Relaxed structures from a DFT study of these cases:
- bis(ethylcyclopentadienyl)ruthenium adsorbed on a full inhibitor layer of butylphosphonic acid (bound by BuPO3H2 → PC4H10O3* + ½ H2; 5.4 per nm²) on bare W(110)
- the reaction Ru(EtCp)2 → C14H17Ru* + H* (by C-H scission; Ru(EtCp)2 = bis(ethylcyclopentadienyl)ruthenium) at a full inhibitor layer of butylphosphonic acid (bound by BuPO3H2 → PC4H10O3* + ½ H2; 5.4 per nm²) on bare W(110)
- the reaction [C4H10O3P]H* + Ru(EtCp)2 → [C4H10O3P]Ru(EtCp)* + EtCpH (Ru(EtCp)2 = bis(ethylcyclopentadienyl)ruthenium) at a full inhibitor layer of butylphosphonic acid (bound by BuPO3H2 → PC4H10O3* + ½ H2; 5.4 per nm²) on bare W(110)
- the reaction Ru(EtCp)2 → Ru(EtCp)* + EtCp* (Ru(EtCp)2 = bis(ethylcyclopentadienyl)ruthenium) at a full inhibitor layer of butylphosphonic acid (bound by BuPO3H2 → PC4H10O3* + ½ H2; 5.4 per nm²) on bare W(110)
- bis(ethylcyclopentadienyl)ruthenium adsorbed on a full inhibitor layer of butylphosphonic acid (bound by BuPO3H2 → PC4H10O3* + ½ H2; 5.4 per nm²), less one molecule per cell, on bare W(110)
- the reaction Ru(EtCp)2 → C14H17Ru* + H* (by C-H scission; Ru(EtCp)2 = bis(ethylcyclopentadienyl)ruthenium) at a full inhibitor layer of butylphosphonic acid (bound by BuPO3H2 → PC4H10O3* + ½ H2; 5.4 per nm²), less one molecule per cell, on bare W(110)
- the reaction [C4H10O3P]H* + Ru(EtCp)2 → [C4H10O3P]Ru(EtCp)* + EtCpH (Ru(EtCp)2 = bis(ethylcyclopentadienyl)ruthenium) at a full inhibitor layer of butylphosphonic acid (bound by BuPO3H2 → PC4H10O3* + ½ H2; 5.4 per nm²), less one molecule per cell, on bare W(110)
- the reaction Ru(EtCp)2 → Ru(EtCp)* + EtCp* (Ru(EtCp)2 = bis(ethylcyclopentadienyl)ruthenium) at a full inhibitor layer of butylphosphonic acid (bound by BuPO3H2 → PC4H10O3* + ½ H2; 5.4 per nm²), less one molecule per cell, on bare W(110)

They can include metastable forms and reference structures, such as a clean host or a free molecule. Learned potentials proposed many of the starting structures, and made any amorphous part.

A slab (C42H88O21P7RuW84), relaxed in r2SCAN+rVV10 with the first 42 atoms held:
243
Lattice="12.9382 0 0 -5.9863 11.47 0 0 0 32.5" pbc="T T F"
W 3.862 0.273 6
W 11.586 0.819 6
W 6.373 1.365 6
W 1.159 1.912 6
W 8.883 2.458 6
W 3.669 3.004 6
W -1.545 3.55 6
W 6.179 4.096 6
W 0.965 4.643 6
W 8.69 5.189 6
W 3.476 5.735 6
W -1.738 6.281 6
W 5.986 6.827 6
W 0.772 7.374 6
W 8.497 7.92 6
W 3.283 8.466 6
W -1.931 9.012 6
W 5.793 9.558 6
W 0.579 10.104 6
W -4.635 10.651 6
W 3.09 11.197 6
W 0 0 8.235
W 7.724 0.546 8.235
W 2.51 1.092 8.235
W 10.235 1.639 8.235
W 5.021 2.185 8.235
W -0.193 2.731 8.235
W 7.531 3.277 8.235
W 2.317 3.823 8.235
W 10.042 4.37 8.235
W 4.828 4.916 8.235
W -0.386 5.462 8.235
W 7.338 6.008 8.235
W 2.124 6.554 8.235
W -3.09 7.101 8.235
W 4.635 7.647 8.235
W -0.579 8.193 8.235
W 7.145 8.739 8.235
W 1.931 9.285 8.235
W -3.283 9.832 8.235
W 4.441 10.378 8.235
W -0.772 10.924 8.235
W -1.723 6.278 10.445
W 8.488 7.909 10.444
W -1.929 9.017 10.443
W 0.575 10.098 10.449
W 3.857 0.284 10.464
W 11.588 0.826 10.487
W 6.375 1.371 10.468
W 1.15 1.903 10.484
W 8.892 2.464 10.468
W 3.665 3.013 10.477
W -1.558 3.524 10.472
W 6.179 4.1 10.48
W 0.967 4.637 10.476
W 8.688 5.176 10.476
W 3.479 5.736 10.474
W 5.98 6.817 10.47
W 0.787 7.39 10.46
W 3.283 8.462 10.471
W 5.784 9.56 10.482
W -4.644 10.652 10.453
W 3.095 11.209 10.487
W 7.707 0.55 12.605
W 2.348 3.834 12.644
W 10.046 4.383 12.65
W -0.399 5.447 12.553
W -3.058 7.126 12.603
W 7.126 8.722 12.645
W -3.305 9.819 12.575
W -0.775 10.931 12.633
W 0.022 0.019 12.682
W 2.537 1.056 12.673
W 5.025 2.189 12.665
W -0.18 2.714 12.728
W 7.547 3.283 12.686
W 4.842 4.92 12.723
W 7.364 6.001 12.675
W 2.062 6.559 12.667
W 4.601 7.616 12.664
W -0.585 8.182 12.661
W 1.923 9.301 12.668
W 4.461 10.342 12.686
W 10.265 1.663 12.817
H 9.354 0.213 13.649
O -3.04 7.243 14.746
O -0.953 10.915 14.746
O 5.045 2.248 14.774
O 0.062 2.612 14.836
O 7.406 3.253 14.844
O 7.575 6.096 14.826
O 4.471 7.524 14.823
O -0.469 8.145 14.795
O 7.105 8.793 14.768
O 1.849 9.274 14.785
O -3.24 9.778 14.848
O 6.942 11.353 14.764
O 5.01 5.073 14.868
O 1.644 6.747 14.874
O 2.791 0.768 15.048
H -2.985 8.821 15.024
C 10.274 2.017 15.115
H 2.995 2.821 15.122
O 2.408 3.613 15.062
O 9.735 4.78 15.063
H 4.573 8.987 15.119
O 4.87 9.964 15.091
H 9.204 2.198 15.222
H 10.797 2.959 15.227
H 9.125 4.018 15.223
H 6.368 0.182 15.333
P 8.99 6.179 15.335
P 0.98 8.127 15.277
P 6.46 10.045 15.34
H 0.853 5.633 15.398
P -2.357 11.021 15.353
P 6.386 2.325 15.486
O 7.033 0.877 15.601
P 0.945 3.434 15.706
P 4.67 6.282 15.71
O 0.423 4.873 15.944
H 2.595 6.217 15.946
H 10.306 0.181 16.294
C 10.673 1.202 16.363
H 11.761 1.164 16.428
O 3.366 6.021 16.558
H 6.696 7.081 16.601
H 5.424 3.803 16.94
H -1.57 9.596 16.93
C 5.745 6.815 17.043
C 6.072 2.945 17.126
C 9.077 6.438 17.104
C 0.997 8.164 17.082
C 6.873 10.078 17.099
C -1.94 10.62 17.062
H 1.734 1.806 17.183
H -2.011 7.529 17.231
H -5.366 10.917 17.16
C 1.146 2.72 17.324
H -1.783 5.809 17.258
H 8.506 7.346 17.317
H 5.247 7.755 17.306
H 3.106 8.569 17.271
H 7.466 9.171 17.251
H 2.09 9.99 17.295
H -1.043 11.209 17.265
H 10.385 3.976 17.431
H 0.992 7.13 17.439
H 0.055 8.611 17.409
H 7.035 3.323 17.472
C 10.031 1.79 17.609
H 8.562 5.615 17.603
C -2.436 6.604 17.633
H 0.151 2.416 17.676
C 2.163 8.963 17.664
H 4.471 1.717 17.909
C 9.87 3.173 17.932
H 2.72 4.097 17.912
H 6.521 5.131 18.145
C 5.472 2.052 18.206
H 5.108 9.409 18.18
H -3.673 9.935 18.151
C 5.859 10.204 18.226
H 5.315 11.143 18.152
H 6.092 1.158 18.327
C 1.791 3.684 18.32
C 5.866 5.981 18.312
C -2.869 10.664 18.264
H 2.638 0.174 18.362
H 9.053 0.003 18.498
C 9.169 1.075 18.492
H 1.123 4.54 18.456
H 4.886 5.572 18.576
C 8.813 3.312 18.892
C -2.42 6.618 19.157
H 7.4 7.165 19.247
C 2.194 8.936 19.191
C 8.392 1.991 19.255
H 8.408 4.236 19.28
H 4.603 3.57 19.436
H -0.436 5.809 19.37
H 3.538 7.256 19.408
H -0.482 7.564 19.442
H -1.62 9.364 19.425
H 2.845 2.274 19.53
C 5.386 2.818 19.528
H -2.925 5.717 19.517
H 1.846 6.799 19.461
C 6.393 6.803 19.48
H -3.009 7.47 19.521
H 2.924 9.668 19.55
C -2.079 10.351 19.533
H 5.769 7.69 19.578
H 1.22 9.265 19.579
H 7.299 9.362 19.598
C 6.568 10.175 19.576
H -1.249 11.059 19.611
C 2.053 3.013 19.659
H 6.307 3.385 19.659
C -1.015 6.66 19.737
H -5.794 11.102 19.674
C 2.554 7.571 19.764
Ru 10.355 2.344 19.943
H 1.167 2.445 19.944
H 7.625 1.734 19.963
H 3.288 4.601 20.49
H -0.2 3.931 20.583
H 4.804 10.782 20.632
C 5.596 10.04 20.736
H 4.183 1.481 20.773
C 5.153 1.978 20.776
C 2.419 3.998 20.762
H 7.103 5.214 20.79
C 6.417 6.064 20.81
H -1.021 6.618 20.829
H 5.125 9.055 20.756
H -3.662 9.593 20.814
C -2.914 10.39 20.804
H 5.909 1.196 20.883
H 2.578 7.587 20.856
H -3.452 11.338 20.895
C -0.947 3.309 21.039
H 1.606 4.7 20.954
H -0.025 1.261 21.076
H 5.425 5.679 21.064
C -0.866 1.904 21.278
C 10.731 3.765 21.525
H 10.367 4.782 21.493
H 6.737 6.725 21.619
H 5.199 2.603 21.671
H 2.642 3.486 21.7
H 6.089 10.191 21.699
H -2.288 10.277 21.692
C 10.856 1.503 21.909
H 8.048 0.715 22.061
C 10.016 2.648 22.062
H 7.984 3.28 22.112
H 10.618 0.514 22.258
C 8.671 2.685 22.722
C 8.08 1.304 22.98
H 7.065 1.379 23.372
H 8.679 0.751 23.706
H 8.763 3.22 23.675

A slab (C42H88O21P7RuW84), relaxed in r2SCAN+rVV10 with the first 42 atoms held:
243
Lattice="12.9382 0 0 -5.9863 11.47 0 0 0 32.5" pbc="T T F"
W 3.862 0.273 6
W 11.586 0.819 6
W 6.373 1.365 6
W 1.159 1.912 6
W 8.883 2.458 6
W 3.669 3.004 6
W -1.545 3.55 6
W 6.179 4.096 6
W 0.965 4.643 6
W 8.69 5.189 6
W 3.476 5.735 6
W -1.738 6.281 6
W 5.986 6.827 6
W 0.772 7.374 6
W 8.497 7.92 6
W 3.283 8.466 6
W -1.931 9.012 6
W 5.793 9.558 6
W 0.579 10.104 6
W -4.635 10.651 6
W 3.09 11.197 6
W 0 0 8.235
W 7.724 0.546 8.235
W 2.51 1.092 8.235
W 10.235 1.639 8.235
W 5.021 2.185 8.235
W -0.193 2.731 8.235
W 7.531 3.277 8.235
W 2.317 3.823 8.235
W 10.042 4.37 8.235
W 4.828 4.916 8.235
W -0.386 5.462 8.235
W 7.338 6.008 8.235
W 2.124 6.554 8.235
W -3.09 7.101 8.235
W 4.635 7.647 8.235
W -0.579 8.193 8.235
W 7.145 8.739 8.235
W 1.931 9.285 8.235
W -3.283 9.832 8.235
W 4.441 10.378 8.235
W -0.772 10.924 8.235
W -1.725 6.278 10.446
W 8.491 7.908 10.444
W -1.929 9.02 10.443
W 3.86 0.286 10.467
W 11.588 0.824 10.485
W 6.374 1.372 10.471
W 1.151 1.905 10.481
W 8.891 2.464 10.466
W 3.665 3.011 10.481
W -1.559 3.524 10.471
W 6.179 4.098 10.479
W 0.964 4.637 10.475
W 8.688 5.176 10.475
W 3.476 5.736 10.472
W 5.978 6.816 10.469
W 0.787 7.392 10.459
W 3.284 8.464 10.475
W 5.785 9.559 10.481
W 0.577 10.099 10.451
W -4.64 10.654 10.453
W 3.093 11.209 10.485
W 7.71 0.549 12.604
W 2.334 3.835 12.642
W -0.404 5.446 12.555
W -3.059 7.129 12.609
W 7.135 8.718 12.636
W -3.3 9.822 12.576
W -0.769 10.936 12.639
W 0.031 0.018 12.676
W 2.543 1.063 12.681
W 5.029 2.193 12.686
W -0.185 2.71 12.722
W 7.544 3.282 12.687
W 10.043 4.386 12.652
W 4.826 4.918 12.717
W 7.361 5.999 12.671
W 2.061 6.568 12.662
W 4.609 7.608 12.667
W -0.59 8.187 12.651
W 1.928 9.304 12.679
W 4.469 10.335 12.691
W 10.262 1.662 12.808
H 9.355 0.21 13.642
O 5.066 2.27 14.822
O 0.04 2.592 14.828
O 4.91 5.031 14.834
O 7.564 6.098 14.807
O -3.053 7.243 14.771
O -0.5 8.159 14.764
O 7.119 8.778 14.758
O 1.83 9.272 14.82
O -0.945 10.932 14.76
O 6.974 11.34 14.765
O 7.419 3.279 14.86
O 1.611 6.757 14.87
O 4.574 7.514 14.858
O -3.235 9.803 14.855
O 2.79 0.799 15.004
O 9.729 4.773 15.043
H -2.969 8.854 15.042
O 4.872 9.962 15
C 10.262 2.007 15.088
H 2.94 2.867 15.132
O 2.355 3.659 15.062
H 4.576 8.99 15.091
H 9.194 2.184 15.211
H 10.786 2.946 15.23
H 9.119 4.011 15.21
P 8.976 6.169 15.332
P 0.936 8.133 15.281
P 6.46 10.031 15.304
P -2.356 11.059 15.344
H 6.384 0.217 15.355
H 0.813 5.666 15.362
P 6.409 2.358 15.529
O 7.042 0.904 15.655
P 0.88 3.468 15.685
P 4.665 6.241 15.71
O 0.318 4.9 15.853
H 2.582 6.329 15.902
H 10.291 0.131 16.185
C 10.666 1.144 16.296
H 11.753 1.102 16.353
O 3.338 6.119 16.543
H 6.596 5.584 16.822
H 6.377 7.302 16.921
C 5.862 6.35 17.047
H -1.691 9.662 17.018
H 5.478 3.816 17.072
C 9.001 6.341 17.114
C 0.843 8.111 17.086
C 6.708 10.03 17.087
C -1.997 10.714 17.076
H 1.78 1.973 17.228
C 6.16 2.974 17.198
H 7.522 9.313 17.244
C 1.096 2.822 17.329
H -0.212 8.226 17.346
H 7.102 11.02 17.335
H -1.071 11.254 17.286
H -1.844 5.839 17.441
H 1.134 7.115 17.428
H 8.333 7.17 17.358
H -2.186 7.548 17.411
H 1.395 10.17 17.385
H 7.128 3.372 17.515
H 10.444 3.866 17.516
H 8.547 5.442 17.537
H 2.728 9.047 17.522
C 10.052 1.675 17.57
H 0.136 2.423 17.681
H 5.049 8.783 17.718
H 2.361 4.532 17.767
C -2.579 6.587 17.758
C 1.672 9.187 17.78
H 4.809 10.501 17.946
H 4.611 1.713 18.012
C 9.939 3.037 17.987
C 5.549 9.708 18.017
H -3.91 10.363 18.012
C -2.979 10.888 18.222
H 6.245 1.133 18.323
C 5.625 2.034 18.274
C 1.637 3.894 18.281
H 2.746 0.473 18.356
C 9.218 0.915 18.444
H 3.069 11.323 18.369
H 4.696 5.294 18.523
C 5.335 6.178 18.47
H 0.811 4.556 18.563
H 4.691 7.016 18.736
C 8.973 3.12 19.046
H 3.213 2.795 19.174
H 7.07 5.169 19.179
C 8.539 1.788 19.339
C -2.723 6.589 19.279
H 7.161 6.896 19.347
C 1.5 9.149 19.296
H -2.117 9.288 19.346
C 2.305 3.296 19.509
C 6.485 6.046 19.464
H 2.836 7.46 19.496
H 6.824 8.848 19.521
C 6.043 9.614 19.455
C -2.374 10.339 19.51
C 5.6 2.72 19.639
H 4.92 3.569 19.596
H 8.644 4.013 19.553
H 9.708 5.671 19.586
H -3.386 7.413 19.575
H 0.46 9.389 19.55
H -0.757 5.848 19.745
H 1.157 7.031 19.68
H 2.106 9.942 19.746
H 6.524 10.563 19.706
H -1.427 10.852 19.704
Ru 10.592 2.014 19.823
H 6.578 3.153 19.837
H -0.872 7.605 19.755
H 1.685 2.515 19.942
C 1.887 7.806 19.905
C -1.401 6.688 20.013
H 7.825 1.496 20.091
H 0.424 1.056 20.212
H 3.231 5.147 20.17
H 4.434 8.386 20.22
H -0.052 3.738 20.296
H 4.193 10.116 20.439
C 4.938 9.32 20.453
C 2.629 4.331 20.575
H -4.218 9.902 20.565
H 4.187 1.444 20.689
C -0.39 1.556 20.71
C -3.288 10.456 20.719
C 5.208 1.814 20.796
C -0.632 2.964 20.763
H 2.428 0.026 20.917
H 5.865 0.941 20.862
C 6.078 5.925 20.926
H 1.717 4.778 20.98
H 1.984 7.863 20.991
H 5.471 5.037 21.103
H -1.534 6.676 21.097
H 5.5 6.789 21.255
H 3.175 3.888 21.411
C 11.528 0.913 21.475
H 5.325 9.232 21.471
C 11.141 3.178 21.557
H 6.961 5.856 21.567
H -2.81 10.063 21.618
H 5.27 2.345 21.749
H 5.465 11.328 21.661
H 8.569 0.077 21.761
H 10.692 4.137 21.773
C 10.647 1.91 21.998
H 8.709 2.451 22.663
C 8.854 0.302 22.791
C 9.465 1.694 22.892
H 3.574 11.004 23.112
H 7.967 0.219 23.42
H 9.772 1.878 23.929

A slab (C28H70O21P7W84), relaxed in r2SCAN+rVV10 with the first 42 atoms held:
210
Lattice="12.9382 0 0 -5.9863 11.47 0 0 0 30" pbc="T T F"
W 3.862 0.273 6
W 11.586 0.819 6
W 6.373 1.365 6
W 1.159 1.912 6
W 8.883 2.458 6
W 3.669 3.004 6
W -1.545 3.55 6
W 6.179 4.096 6
W 0.965 4.643 6
W 8.69 5.189 6
W 3.476 5.735 6
W -1.738 6.281 6
W 5.986 6.827 6
W 0.772 7.374 6
W 8.497 7.92 6
W 3.283 8.466 6
W -1.931 9.012 6
W 5.793 9.558 6
W 0.579 10.104 6
W -4.635 10.651 6
W 3.09 11.197 6
W 0 0 8.235
W 7.724 0.546 8.235
W 2.51 1.092 8.235
W 10.235 1.639 8.235
W 5.021 2.185 8.235
W -0.193 2.731 8.235
W 7.531 3.277 8.235
W 2.317 3.823 8.235
W 10.042 4.37 8.235
W 4.828 4.916 8.235
W -0.386 5.462 8.235
W 7.338 6.008 8.235
W 2.124 6.554 8.235
W -3.09 7.101 8.235
W 4.635 7.647 8.235
W -0.579 8.193 8.235
W 7.145 8.739 8.235
W 1.931 9.285 8.235
W -3.283 9.832 8.235
W 4.441 10.378 8.235
W -0.772 10.924 8.235
W -1.538 3.548 10.437
W 3.075 11.186 10.45
W 3.86 0.286 10.476
W 11.59 0.825 10.469
W 6.369 1.37 10.479
W 1.157 1.907 10.482
W 8.897 2.465 10.451
W 3.668 3.012 10.494
W 6.18 4.1 10.482
W 0.972 4.637 10.48
W 8.691 5.189 10.476
W 3.481 5.735 10.482
W -1.728 6.284 10.452
W 5.982 6.819 10.484
W 0.786 7.391 10.462
W 8.487 7.909 10.463
W 3.285 8.46 10.475
W -1.936 9.019 10.454
W 5.79 9.552 10.488
W 0.57 10.099 10.453
W -4.645 10.653 10.467
W 7.74 0.544 12.596
W 10.239 1.636 12.562
W 10.064 4.368 12.641
W -0.402 5.451 12.553
W -3.053 7.111 12.641
W -3.308 9.812 12.596
W 4.437 10.38 12.646
W -0.775 10.937 12.642
W 0.006 0.031 12.686
W 2.538 1.061 12.682
W 5.046 2.199 12.713
W -0.215 2.73 12.707
W 7.567 3.261 12.652
W 2.328 3.827 12.661
W 4.84 4.917 12.74
W 7.375 6.001 12.692
W 2.06 6.564 12.671
W 4.602 7.618 12.68
W -0.585 8.19 12.665
W 7.122 8.73 12.691
W 1.935 9.325 12.676
O 7.622 3.166 14.809
O 4.983 5.078 14.847
O 7.617 6.004 14.843
O -3.002 7.105 14.818
O -0.474 8.179 14.796
O 1.864 9.263 14.798
O -0.934 10.948 14.79
O 6.843 11.432 14.807
O 5.211 2.273 14.907
O -0.198 2.679 14.856
O 1.616 6.749 14.902
O 4.481 7.553 14.86
O 6.983 8.877 14.886
O -3.211 9.784 14.9
O 4.691 10.104 14.886
O 2.78 0.799 14.982
O 9.744 4.574 14.988
H 4.339 9.177 15.036
H 2.712 2.608 15.115
O 2.253 3.488 15.094
H 9.023 3.872 15.051
H -2.878 8.867 15.083
H 6.474 0.134 15.289
P 9.043 5.997 15.341
P 0.969 8.136 15.294
P 6.267 10.139 15.322
P -2.35 11.071 15.346
H 0.832 5.638 15.433
O 7.197 0.788 15.5
P 6.603 2.265 15.498
P 0.771 3.425 15.71
P 4.669 6.286 15.708
H 2.596 6.244 15.95
O 0.378 4.895 15.985
O 3.367 6.041 16.562
H 6.517 7.365 16.662
H 11.546 0.902 16.928
H 6.509 5.675 17.046
C 5.874 6.557 17.016
H 4.178 11.311 16.998
H 1.225 1.625 17.135
C 9.128 6.047 17.134
C 0.938 8.218 17.109
H 1.485 10.305 17.128
C 6.071 10.285 17.104
C -2.101 10.877 17.111
C 6.652 2.841 17.205
H 6.192 3.831 17.178
H -1.728 6.614 17.226
H -1.342 10.089 17.183
C 0.928 2.662 17.316
H -2 4.897 17.346
C 11.155 0.011 17.43
H 4.372 0.324 17.449
H 7.723 2.988 17.398
H -0.114 8.302 17.401
H 8.474 5.266 17.535
H 8.707 7.006 17.453
H 1.299 7.267 17.51
H 2.807 9.228 17.479
H 5.636 9.357 17.488
H -3.797 9.649 17.63
H 7.055 10.396 17.563
H -0.079 2.635 17.749
C -2.393 5.866 17.672
C 1.741 9.394 17.676
H 2.889 3.45 17.772
C -3.286 10.544 18.004
H -4.017 11.358 17.971
H 4.962 1.991 18.236
C 1.896 3.407 18.234
H 6.405 0.975 18.264
C 6.054 2.012 18.331
H 1.571 4.449 18.319
C 5.307 6.846 18.403
H 4.653 7.724 18.371
H 9.068 1.193 18.723
H 4.663 6.022 18.73
H 10.397 2.349 18.785
C 11.009 0.269 18.923
H 7.104 7.835 19.036
C 10.03 1.403 19.198
C -2.348 5.959 19.192
C 1.513 9.613 19.17
H -0.221 6.351 19.294
H 0.438 9.751 19.349
H 11.988 0.498 19.363
C 6.422 7.066 19.418
C -2.845 10.323 19.447
H 4.671 10.823 19.418
H -0.646 4.657 19.514
H 7.02 6.15 19.497
H -2.685 6.956 19.506
H -2.158 9.468 19.481
H 1.988 10.556 19.462
H 2.472 1.809 19.561
C 1.993 2.794 19.625
H 9.872 5.249 19.622
C 6.417 2.578 19.7
C -0.957 5.681 19.744
H 7.505 2.676 19.768
H 6.015 3.595 19.786
H 1.596 7.528 19.805
H -2.259 11.19 19.777
H 3.126 8.385 19.931
H 0.985 2.617 20.018
C 2.046 8.492 20.053
H -4.592 9.218 20.102
H 3.768 3.9 20.194
H 9.855 1.548 20.266
C -4.01 10.094 20.397
H -4.689 10.952 20.396
C 2.766 3.693 20.58
H 2.257 4.654 20.699
H 6.313 0.7 20.773
H 4.817 1.634 20.822
C 5.907 1.713 20.844
H -0.914 5.809 20.828
C 5.912 7.472 20.793
H 5.41 8.442 20.751
H 1.849 8.685 21.11
H 5.19 6.746 21.175
H -3.67 9.937 21.421
H 6.725 7.551 21.517
H 2.876 3.242 21.569
H 6.19 2.121 21.816
